Relaxed structures: Fm-3m LiBr(100) on Fm-3m RbF(100)

1 cell of LiBr(100) on 1 of RbF(100), with [01-1] along [011]; the film is strained by +2.7% and +2.7% in the plane and −1.5% along its normal. The learned potential PET-MAD placed the film on the substrate, for up to three pairs of terminations. DFT then relaxed up to 6 Å on each side of the interface, with the rest of the substrate held and the rest of the film rigid, and the same atoms of each slab alone.

The interface (7 Br, 7 F, 7 Li and 7 Rb atoms), relaxed in r2SCAN+rVV10:
28
Lattice="3.9514 0 0 0 3.9514 0 0 0 50.4" pbc="T T F"
Rb 0 0.001 7.056
F 1.975 1.975 7.109
F 0.001 0.005 9.83
Rb 1.985 1.984 9.861
Rb 0 0 12.656
F 1.976 1.976 12.656
F 0 0 15.45
Rb 1.976 1.976 15.45
Rb 0 0 18.244
F 1.976 1.976 18.244
F 0.024 3.939 21.049
Rb 2 1.963 21.065
Rb 0.044 3.932 23.816
F 2.022 1.955 23.935
Li 2.058 1.939 27.146
Br 0.096 3.91 27.154
Br 2.075 1.933 29.829
Li 0.098 3.908 29.812
Li 2.077 1.932 32.507
Br 0.101 3.908 32.507
Br 2.077 1.932 35.187
Li 0.101 3.908 35.187
Li 2.077 1.932 37.867
Br 0.101 3.908 37.867
Br 2.076 1.928 40.507
Li 0.115 3.917 40.588
Li 2.081 1.935 43.045
Br 0.104 3.904 43.263

The strained slab of Fm-3m LiBr(100) alone (7 Br and 7 Li atoms), relaxed in r2SCAN+rVV10:
14
Lattice="3.9514 0 0 0 3.9514 0 0 0 30.24" pbc="T T F"
Br 0.116 3.898 7.044
Li 2.091 1.925 7.262
Li 0.115 3.903 9.72
Br 2.092 1.924 9.8
Li 2.091 1.926 12.439
Br 0.115 3.902 12.439
Br 2.091 1.926 15.12
Li 0.115 3.902 15.12
Li 2.091 1.926 17.8
Br 0.115 3.902 17.8
Br 2.09 1.922 20.44
Li 0.129 3.911 20.52
Li 2.094 1.929 22.978
Br 0.117 3.898 23.196
